Relaxed structures from a DFT study of these cases:
- the reaction N-H* + Hf(OtBu)4 → N-Hf(OtBu)3* + tBuOH (Hf(OtBu)4 = tetrakis(tert-butoxo)hafnium) on amorphous Si3N4 with 4.3 NH2 and 4.3 NH per nm²
- tetrakis(tert-butoxo)hafnium adsorbed on amorphous Si3N4 with 4.3 NH2 and 4.3 NH per nm²

They can include metastable forms and reference structures, such as a clean host or a free molecule. Learned potentials proposed many of the starting structures, and made any amorphous part.

A slab (C12H82HfN92O3Si62), relaxed in r2SCAN+rVV10 with the first 78 atoms held:
252
Lattice="14.8504 0 0 -0.2059 15.6823 0 0 0 32.5" pbc="T T F"
H 13.02 4.703 6
H 5.492 12.544 6
H 11.577 2.737 6.169
H 2.224 5.796 6.18
H 4.048 10.578 6.169
H 9.546 13.637 6.18
H 4.895 0.087 6.398
H 6.408 2.757 6.418
H 12.217 7.928 6.398
H 13.73 10.598 6.418
H 0.223 4.558 6.589
H 7.545 12.399 6.589
H 4.157 3.87 6.727
H 11.479 11.711 6.727
H 0.017 7.137 6.786
H 7.34 14.978 6.786
Si 12.192 3.86 6.898
Si 4.664 11.701 6.898
H 9.923 7.277 7.009
H 2.395 15.118 7.009
H 13.265 0.943 7.178
H 5.736 8.784 7.178
N 12.342 7.451 7.282
N 4.814 15.292 7.282
H 1.965 1.413 7.474
N 8.97 2.868 7.483
N 0.587 4.529 7.536
Si 2.178 5.07 7.478
H 9.287 9.254 7.474
N 1.441 10.709 7.483
N 7.909 12.37 7.536
Si 9.501 12.911 7.478
N 3.631 4.099 7.553
H 8.647 6.42 7.608
H 5.314 6.986 7.606
N 10.953 11.94 7.553
H 1.118 14.262 7.608
H 12.636 14.827 7.606
Si 7.124 2.7 7.714
N 10.98 4.927 7.706
Si 14.446 10.541 7.714
N 3.452 12.768 7.706
N 5.484 6.014 7.828
N 12.807 13.855 7.828
Si 10.975 6.671 7.867
Si 13.918 7.426 7.882
Si 3.447 14.512 7.867
Si 6.389 15.267 7.882
N 8.33 5.551 8.019
N 0.802 13.392 8.019
N 13.073 3.293 8.276
N 5.545 11.134 8.276
N 2.119 1.667 8.433
Si 9.514 4.366 8.401
N 9.441 9.508 8.433
Si 1.986 12.207 8.401
N 6.909 1.189 8.522
Si 13.011 1.568 8.501
N 14.232 9.03 8.522
Si 5.483 9.41 8.501
Si 4.238 5.205 8.708
Si 11.56 13.046 8.708
Si 14.318 4.451 8.774
Si 6.811 5.541 8.783
N 2.79 6.118 8.84
Si 6.79 12.292 8.774
Si 14.133 13.382 8.783
N 10.112 13.959 8.84
Si 9.845 1.893 8.914
N 6.641 3.792 8.904
Si 2.317 9.734 8.914
N 13.964 11.633 8.904
N 11.346 1.037 8.985
N 3.818 8.878 8.985
N 14.023 6.166 9.137
N 6.495 14.007 9.137
N 10.729 7.092 9.543
N 3.201 14.934 9.543
Si 3.138 1.027 9.63
N 14.387 1.176 9.56
Si 0.964 2.195 9.615
Si 10.46 8.869 9.628
N 6.86 9.007 9.561
Si 8.284 10.033 9.617
N 9.864 3.39 9.786
Si 2.903 7.544 9.841
N 2.331 11.231 9.789
Si 10.224 15.385 9.839
N 9.028 0.713 9.898
N 1.5 8.551 9.892
N 4.623 1.684 10.002
Si 5.543 3.096 10.042
N 0.459 3.797 9.986
N 11.945 9.524 9.997
Si 12.863 10.939 10.038
N 7.771 11.631 9.995
Si 7.378 1.084 10.218
Si 14.706 8.929 10.219
N 4.68 4.536 10.344
N 6.427 6.383 10.318
N 11.999 12.377 10.342
N 13.734 14.24 10.312
N 2.147 1.868 10.809
Si 13.811 6.35 10.82
N 9.47 9.703 10.809
Si 6.268 14.184 10.824
Si 14.515 0.042 10.901
Si 6.987 7.872 10.9
N 6.794 2.485 11.096
Si 11.019 6.262 11.099
N 14.101 10.323 11.101
Si 3.491 14.1 11.102
N 6.353 0.112 11.256
N 12.519 5.335 11.281
N 13.68 7.954 11.258
N 4.978 13.165 11.269
Si 10.168 3.413 11.448
Si 5.724 5.368 11.513
N 3.521 7.367 11.459
Si 2.653 11.255 11.453
Si 13.041 13.219 11.505
N 10.839 15.202 11.459
Si 4.919 1.011 11.619
Si 0.719 4.356 11.601
N 0.414 5.992 11.575
N 8.427 7.308 11.627
Si 12.251 8.86 11.615
Si 8.024 12.18 11.619
N 7.714 13.815 11.592
N 0.9 15.15 11.607
N 9.953 5.092 11.749
N 11.692 2.643 11.834
N 4.179 10.502 11.836
N 2.425 12.933 11.761
N 11.082 7.667 12.147
N 3.54 15.512 12.144
N 2.31 4.328 12.236
N 9.628 12.165 12.238
N 13.7 0.765 12.268
Si 11.952 0.921 12.283
Si 2.682 2.659 12.271
Si 12.736 3.941 12.326
N 6.16 8.586 12.267
Si 4.409 8.786 12.277
Si 10.01 10.499 12.266
N 7.167 4.751 12.38
Si 8.522 5.78 12.43
Si 5.208 11.824 12.399
N 14.486 12.603 12.358
Si 0.99 13.629 12.419
N 9.085 2.674 12.544
N 14.393 3.496 12.543
Si 3.108 5.917 12.548
H 0.561 6.476 12.455
N 1.547 10.49 12.514
Si -0.086 10.923 12.541
Si 10.423 13.756 12.544
H 7.85 14.298 12.474
N 4.334 2.335 12.588
Si 7.437 3.066 12.551
N 11.656 10.169 12.592
N 6.871 11.302 12.579
Si 2.13 0.121 12.84
N 4.76 5.658 12.9
Si 9.468 7.953 12.851
N 12.075 13.498 12.897
H 9.478 2.002 13.195
Si 7.164 9.72 13.226
H 1.96 9.912 13.239
N 1.605 1.7 13.32
Si 14.681 1.929 13.268
N 8.941 9.538 13.32
H 12.137 10.471 13.433
H 4.787 2.595 13.458
H 5.093 5.18 13.725
H 12.415 13.027 13.723
N 2.148 6.466 13.844
N 9.451 14.302 13.841
N 11.343 0.881 13.914
N 9.015 6.626 13.885
N 3.805 8.763 13.91
N 1.459 14.482 13.876
N 6.733 2.485 14.03
N 12.199 4.401 13.96
N 14.051 10.414 14.042
N 4.788 12.419 13.958
H 11.226 4.155 14.125
H 12.253 5.412 14.066
H 3.878 12.839 14.075
H 6.78 1.485 14.191
H 2.195 7.413 14.182
H 9.514 15.233 14.222
H 14.148 9.441 14.304
H 11.614 0.021 14.384
H 11.806 1.617 14.442
H 1.564 5.851 14.39
H 4.053 7.926 14.426
H 4.202 9.545 14.421
H 8.939 13.642 14.402
H 9.603 6.229 14.605
H 12.814 7.515 14.614
H 2.017 14.109 14.629
N 14.035 2.059 14.831
N 6.52 9.657 14.833
H 14.341 10.981 14.83
H 5.039 11.846 14.752
H 7.094 2.948 14.856
H 0.407 7.87 15.238
H 6.374 8.712 15.168
H 14.222 1.247 15.414
H 7.119 10.127 15.502
H 9.378 2.299 15.746
C 12.613 7.434 15.687
O 14.094 5.551 15.795
H 11.715 6.823 15.823
Hf 13.386 3.703 15.956
H 12.395 8.434 16.069
C 0.18 7.691 16.29
H 8.955 3.886 16.42
C 13.801 6.795 16.41
O 11.542 3.52 16.555
C 9.266 2.868 16.672
H 1.045 7.204 16.745
H 11.15 0.903 16.806
H 0.02 8.652 16.784
H 1.136 1.131 17.212
H 2.021 3.466 17.199
H 8.486 2.404 17.28
C 10.603 2.903 17.412
O 14.281 3.128 17.566
C 11.072 1.484 17.729
C 13.458 6.575 17.883
H 12.588 5.918 17.977
C 0.762 1.269 18.229
H 12.053 1.518 18.205
C 1.671 3.605 18.224
H 14.714 0.66 18.356
H 10.373 0.976 18.397
H 1.426 4.66 18.363
H 14.297 6.105 18.398
H 13.225 7.519 18.38
C 0.436 2.741 18.472
H 10.189 4.749 18.453
C 10.499 3.729 18.69
H 1.522 0.914 18.928
H 2.481 3.342 18.909
H 11.472 3.767 19.185
H 9.772 3.297 19.382
C 14.755 2.949 19.889
H 13.861 2.343 20.046
H 14.488 3.998 20.035
H 0.65 2.672 20.637

A slab (C16H92HfN92O4Si62), relaxed in r2SCAN+rVV10 with the first 78 atoms held:
267
Lattice="14.8504 0 0 -0.2059 15.6823 0 0 0 32.5" pbc="T T F"
H 13.02 4.703 6
H 5.492 12.544 6
H 11.577 2.737 6.169
H 2.224 5.796 6.18
H 4.048 10.578 6.169
H 9.546 13.637 6.18
H 4.895 0.087 6.398
H 6.408 2.757 6.418
H 12.217 7.928 6.398
H 13.73 10.598 6.418
H 0.223 4.558 6.589
H 7.545 12.399 6.589
H 4.157 3.87 6.727
H 11.479 11.711 6.727
H 0.017 7.137 6.786
H 7.34 14.978 6.786
Si 12.192 3.86 6.898
Si 4.664 11.701 6.898
H 9.923 7.277 7.009
H 2.395 15.118 7.009
H 13.265 0.943 7.178
H 5.736 8.784 7.178
N 12.342 7.451 7.282
N 4.814 15.292 7.282
H 1.965 1.413 7.474
N 8.97 2.868 7.483
N 0.587 4.529 7.536
Si 2.178 5.07 7.478
H 9.287 9.254 7.474
N 1.441 10.709 7.483
N 7.909 12.37 7.536
Si 9.501 12.911 7.478
N 3.631 4.099 7.553
H 8.647 6.42 7.608
H 5.314 6.986 7.606
N 10.953 11.94 7.553
H 1.118 14.262 7.608
H 12.636 14.827 7.606
Si 7.124 2.7 7.714
N 10.98 4.927 7.706
Si 14.446 10.541 7.714
N 3.452 12.768 7.706
N 5.484 6.014 7.828
N 12.807 13.855 7.828
Si 10.975 6.671 7.867
Si 13.918 7.426 7.882
Si 3.447 14.512 7.867
Si 6.389 15.267 7.882
N 8.33 5.551 8.019
N 0.802 13.392 8.019
N 13.073 3.293 8.276
N 5.545 11.134 8.276
N 2.119 1.667 8.433
Si 9.514 4.366 8.401
N 9.441 9.508 8.433
Si 1.986 12.207 8.401
N 6.909 1.189 8.522
Si 13.011 1.568 8.501
N 14.232 9.03 8.522
Si 5.483 9.41 8.501
Si 4.238 5.205 8.708
Si 11.56 13.046 8.708
Si 14.318 4.451 8.774
Si 6.811 5.541 8.783
N 2.79 6.118 8.84
Si 6.79 12.292 8.774
Si 14.133 13.382 8.783
N 10.112 13.959 8.84
Si 9.845 1.893 8.914
N 6.641 3.792 8.904
Si 2.317 9.734 8.914
N 13.964 11.633 8.904
N 11.346 1.037 8.985
N 3.818 8.878 8.985
N 14.023 6.166 9.137
N 6.495 14.007 9.137
N 10.729 7.092 9.543
N 3.201 14.934 9.543
Si 3.137 1.025 9.629
N 14.387 1.166 9.556
Si 0.962 2.19 9.611
Si 10.463 8.869 9.627
N 6.861 9.01 9.556
Si 8.285 10.035 9.615
N 9.875 3.393 9.791
Si 2.907 7.547 9.833
N 2.334 11.232 9.788
Si 10.222 15.386 9.842
N 9.026 0.712 9.892
N 1.501 8.548 9.89
N 4.618 1.686 9.998
Si 5.537 3.099 10.037
N 0.458 3.789 9.98
N 11.948 9.524 9.998
Si 12.867 10.936 10.04
N 7.771 11.632 9.996
Si 7.378 1.087 10.218
Si 14.707 8.925 10.217
N 4.675 4.537 10.344
N 6.415 6.387 10.317
N 11.999 12.373 10.344
N 13.737 14.223 10.316
N 2.144 1.864 10.809
Si 13.797 6.344 10.822
N 9.475 9.71 10.805
Si 6.267 14.185 10.822
Si 14.509 0.028 10.89
Si 6.987 7.875 10.892
N 6.774 2.483 11.097
Si 11.014 6.26 11.111
N 14.114 10.323 11.095
Si 3.492 14.098 11.1
N 6.355 0.112 11.253
N 12.511 5.324 11.295
N 13.679 7.952 11.255
N 4.977 13.166 11.268
N 3.533 7.373 11.445
Si 10.169 3.423 11.461
Si 5.708 5.379 11.517
Si 2.656 11.256 11.451
Si 13.039 13.207 11.514
N 10.832 15.213 11.466
Si 4.926 1.017 11.615
Si 0.72 4.34 11.596
N 0.382 5.963 11.582
N 8.436 7.314 11.596
Si 12.251 8.858 11.615
Si 8.025 12.184 11.618
N 7.713 13.819 11.591
N 0.892 15.147 11.615
N 9.947 5.096 11.78
N 4.184 10.506 11.835
N 2.421 12.935 11.759
N 11.686 2.672 11.906
N 11.08 7.672 12.15
N 3.546 15.513 12.137
N 2.314 4.335 12.226
N 9.631 12.175 12.229
N 13.682 0.75 12.251
Si 11.934 0.933 12.309
Si 2.69 2.668 12.26
N 6.168 8.59 12.262
Si 4.418 8.79 12.273
Si 10.016 10.511 12.256
Si 12.764 3.951 12.378
N 7.155 4.76 12.377
Si 8.506 5.798 12.433
H 0.6 6.469 12.44
Si 5.209 11.828 12.401
N 14.48 12.59 12.381
Si 0.985 13.621 12.428
N 9.062 2.644 12.504
Si 7.425 3.074 12.543
N 14.417 3.438 12.531
Si 3.091 5.941 12.53
N 1.556 10.488 12.514
Si -0.083 10.905 12.547
Si 10.418 13.764 12.548
H 7.838 14.3 12.475
N 4.332 2.333 12.591
N 11.665 10.185 12.579
N 6.872 11.31 12.58
Si 2.144 0.112 12.833
Si 9.46 7.971 12.833
N 4.737 5.668 12.909
N 12.072 13.509 12.901
Si 14.711 1.874 13.2
H 9.457 2.008 13.186
Si 7.169 9.728 13.225
H 1.973 9.914 13.239
N 1.615 1.696 13.312
N 8.945 9.556 13.309
H 4.791 2.6 13.457
H 12.111 10.416 13.461
H 5.042 5.146 13.72
N 2.039 6.548 13.733
H 12.403 13.03 13.726
N 11.361 0.876 13.927
N 8.971 6.673 13.871
N 3.815 8.759 13.906
N 9.451 14.279 13.86
N 1.465 14.485 13.878
N 6.726 2.511 14.03
N 14.073 10.327 14.031
N 4.788 12.426 13.957
N 12.486 4.446 14.06
H 2.155 7.482 14.097
H 3.879 12.85 14.074
H 6.796 1.518 14.225
H 12.857 5.389 14.177
H 14.205 9.345 14.247
H 9.449 15.215 14.229
H 11.505 4.517 14.317
H 1.598 5.904 14.376
H 4.061 7.915 14.413
H 4.221 9.533 14.423
H 8.902 13.614 14.379
H 11.495 0.026 14.457
H 11.42 1.681 14.557
H 9.5 6.302 14.644
H 2.019 14.112 14.635
H 7.064 3.01 14.844
H 9.557 3.884 14.754
N 6.524 9.658 14.83
H 14.329 10.866 14.848
H 5.04 11.86 14.755
H 13.425 0.975 14.919
N 14.114 1.721 14.862
H 2.94 4.093 14.963
H 14.068 7.032 15.082
H 6.39 8.711 15.164
H 0.056 1.454 15.444
H 9.219 1.473 15.423
H 11.611 7.197 15.372
H 7.115 10.135 15.501
H 2.182 1.882 15.769
C 9.576 4.141 15.817
O 0.516 4.019 16.006
C 2.909 4.423 16.005
H 10.199 5.026 15.972
H 2.838 5.511 16.029
H 8.557 4.39 16.13
O 11.483 2.743 16.178
C 14.232 7.17 16.157
Hf 13.397 3.53 16.251
H 14.438 8.228 16.341
H 0.254 6.579 16.437
C 11.757 7.421 16.433
C 9.318 1.737 16.478
H 3.845 4.133 16.489
H 11.844 8.506 16.536
C 10.173 2.998 16.638
C 1.723 3.769 16.716
C 2.001 2.264 16.777
O 12.835 5.323 16.808
H 8.317 1.883 16.895
H 9.786 0.898 16.998
C 13.008 6.711 16.956
H 10.875 7.092 16.986
H 1.153 1.748 17.222
H 2.882 2.053 17.389
O 13.807 2.497 17.856
H 12.763 15.644 17.897
C 10.171 3.431 18.106
C 1.613 4.358 18.125
H 1.474 5.44 18.065
H 10.865 4.263 18.243
H 11.652 1.06 18.3
H 9.172 3.755 18.41
C 13.21 7.014 18.439
H 0.758 3.928 18.644
H 13.33 8.087 18.611
H 0.406 0.344 18.653
C 12.571 0.617 18.676
H 2.519 4.163 18.706
H 10.469 2.613 18.759
H 14.097 6.496 18.806
C 13.595 1.703 19.004
H 12.348 6.662 19.009
C 0.054 1.031 19.425
H 12.346 0.009 19.555
H 0.832 1.774 19.609
H 12.216 3.142 19.856
C 13.12 2.608 20.14
H 14.75 0.458 20.342
H 13.892 3.347 20.368
H 12.918 2.03 21.045

A slab (H56N92Si62), relaxed in r2SCAN+rVV10 with the first 78 atoms held:
210
Lattice="14.8504 0 0 -0.2059 15.6823 0 0 0 32.5" pbc="T T F"
H 13.02 4.703 6
H 5.492 12.544 6
H 11.577 2.737 6.169
H 2.224 5.796 6.18
H 4.048 10.578 6.169
H 9.546 13.637 6.18
H 4.895 0.087 6.398
H 6.408 2.757 6.418
H 12.217 7.928 6.398
H 13.73 10.598 6.418
H 0.223 4.558 6.589
H 7.545 12.399 6.589
H 4.157 3.87 6.727
H 11.479 11.711 6.727
H 0.017 7.137 6.786
H 7.34 14.978 6.786
Si 12.192 3.86 6.898
Si 4.664 11.701 6.898
H 9.923 7.277 7.009
H 2.395 15.118 7.009
H 13.265 0.943 7.178
H 5.736 8.784 7.178
N 12.342 7.451 7.282
N 4.814 15.292 7.282
H 1.965 1.413 7.474
N 8.97 2.868 7.483
N 0.587 4.529 7.536
Si 2.178 5.07 7.478
H 9.287 9.254 7.474
N 1.441 10.709 7.483
N 7.909 12.37 7.536
Si 9.501 12.911 7.478
N 3.631 4.099 7.553
H 8.647 6.42 7.608
H 5.314 6.986 7.606
N 10.953 11.94 7.553
H 1.118 14.262 7.608
H 12.636 14.827 7.606
Si 7.124 2.7 7.714
N 10.98 4.927 7.706
Si 14.446 10.541 7.714
N 3.452 12.768 7.706
N 5.484 6.014 7.828
N 12.807 13.855 7.828
Si 10.975 6.671 7.867
Si 13.918 7.426 7.882
Si 3.447 14.512 7.867
Si 6.389 15.267 7.882
N 8.33 5.551 8.019
N 0.802 13.392 8.019
N 13.073 3.293 8.276
N 5.545 11.134 8.276
N 2.119 1.667 8.433
Si 9.514 4.366 8.401
N 9.441 9.508 8.433
Si 1.986 12.207 8.401
N 6.909 1.189 8.522
Si 13.011 1.568 8.501
N 14.232 9.03 8.522
Si 5.483 9.41 8.501
Si 4.238 5.205 8.708
Si 11.56 13.046 8.708
Si 14.318 4.451 8.774
Si 6.811 5.541 8.783
N 2.79 6.118 8.84
Si 6.79 12.292 8.774
Si 14.133 13.382 8.783
N 10.112 13.959 8.84
Si 9.845 1.893 8.914
N 6.641 3.792 8.904
Si 2.317 9.734 8.914
N 13.964 11.633 8.904
N 11.346 1.037 8.985
N 3.818 8.878 8.985
N 14.023 6.166 9.137
N 6.495 14.007 9.137
N 10.729 7.092 9.543
N 3.201 14.934 9.543
Si 3.139 1.027 9.627
N 14.388 1.165 9.558
Si 0.961 2.192 9.616
Si 10.461 8.868 9.627
N 6.86 9.01 9.56
Si 8.285 10.035 9.616
N 9.855 3.392 9.786
Si 2.903 7.546 9.837
N 2.334 11.232 9.788
Si 10.225 15.387 9.838
N 9.028 0.708 9.889
N 1.5 8.55 9.891
N 4.623 1.684 9.998
Si 5.543 3.096 10.039
N 0.439 3.787 10.003
N 11.946 9.524 9.999
Si 12.866 10.937 10.039
N 7.772 11.633 9.997
Si 7.383 1.085 10.216
Si 14.705 8.925 10.216
N 4.678 4.535 10.344
N 6.42 6.386 10.317
N 12.001 12.375 10.344
N 13.744 14.226 10.316
N 2.149 1.868 10.806
Si 13.798 6.341 10.823
N 9.473 9.708 10.808
Si 6.271 14.185 10.823
Si 14.512 0.033 10.897
Si 6.988 7.873 10.896
N 6.79 2.484 11.093
Si 11.023 6.257 11.099
N 14.112 10.323 11.095
Si 3.495 14.101 11.101
N 6.358 0.112 11.253
N 12.509 5.322 11.271
N 13.68 7.952 11.254
N 4.981 13.166 11.269
Si 10.181 3.415 11.445
Si 2.658 11.259 11.45
Si 5.721 5.369 11.511
N 3.518 7.37 11.457
Si 13.045 13.21 11.511
N 10.842 15.212 11.458
Si 4.928 1.014 11.614
Si 0.696 4.336 11.629
N 0.388 5.971 11.597
N 8.429 7.308 11.616
Si 12.25 8.854 11.615
Si 8.029 12.184 11.62
N 7.716 13.818 11.592
N 0.897 15.153 11.619
N 11.71 2.661 11.804
N 9.955 5.093 11.76
N 4.184 10.504 11.834
N 2.426 12.937 11.759
N 11.079 7.668 12.146
N 3.549 15.514 12.141
N 2.305 4.33 12.241
N 9.633 12.173 12.242
N 13.686 0.749 12.262
Si 11.936 0.954 12.272
Si 2.694 2.665 12.258
N 6.164 8.587 12.265
Si 4.414 8.789 12.273
Si 10.015 10.507 12.262
Si 12.725 3.967 12.397
N 7.163 4.752 12.376
Si 8.519 5.781 12.425
Si 5.213 11.826 12.398
N 14.488 12.594 12.377
Si 0.992 13.626 12.427
N 9.083 2.642 12.505
Si 7.448 3.067 12.539
Si 3.102 5.924 12.536
H 0.544 6.463 12.471
N 1.559 10.493 12.514
Si -0.079 10.911 12.539
Si 10.429 13.77 12.542
H 7.857 14.307 12.469
N 4.344 2.341 12.58
N 14.393 3.465 12.605
N 11.664 10.176 12.585
N 6.875 11.306 12.579
Si 2.146 0.119 12.841
Si 9.466 7.957 12.841
N 4.752 5.662 12.9
N 12.08 13.505 12.899
Si 14.697 1.87 13.236
H 9.505 2.087 13.242
Si 7.169 9.724 13.223
H 1.969 9.903 13.229
N 1.627 1.707 13.314
N 8.945 9.543 13.316
H 12.125 10.438 13.449
H 4.796 2.587 13.454
H 5.078 5.161 13.714
H 12.411 13.025 13.723
N 2.121 6.489 13.822
N 9.465 14.334 13.835
N 11.327 0.971 13.902
N 8.997 6.639 13.879
N 3.816 8.759 13.911
N 1.472 14.483 13.879
N 6.753 2.502 14.032
N 12.191 4.432 13.971
H 11.537 5.198 14.037
N 14.075 10.34 14.029
N 4.789 12.419 13.958
H 3.876 12.835 14.071
H 6.873 1.518 14.24
H 2.221 7.42 14.195
H 14.191 9.353 14.229
H 9.521 15.28 14.177
H 11.656 1.808 14.377
H 1.689 5.825 14.444
H 4.1 7.925 14.414
H 4.216 9.544 14.417
H 8.951 13.692 14.415
H 11.604 0.174 14.463
H 9.552 6.249 14.626
H 2.036 14.106 14.627
H 12.883 4.47 14.702
N 14.093 1.743 14.847
H 7.051 3.034 14.84
N 6.526 9.66 14.832
H 14.373 10.864 14.842
H 5.038 11.844 14.75
H 13.867 0.795 15.119
H 6.404 8.713 15.171
H 14.73 2.118 15.537
H 7.122 10.143 15.494
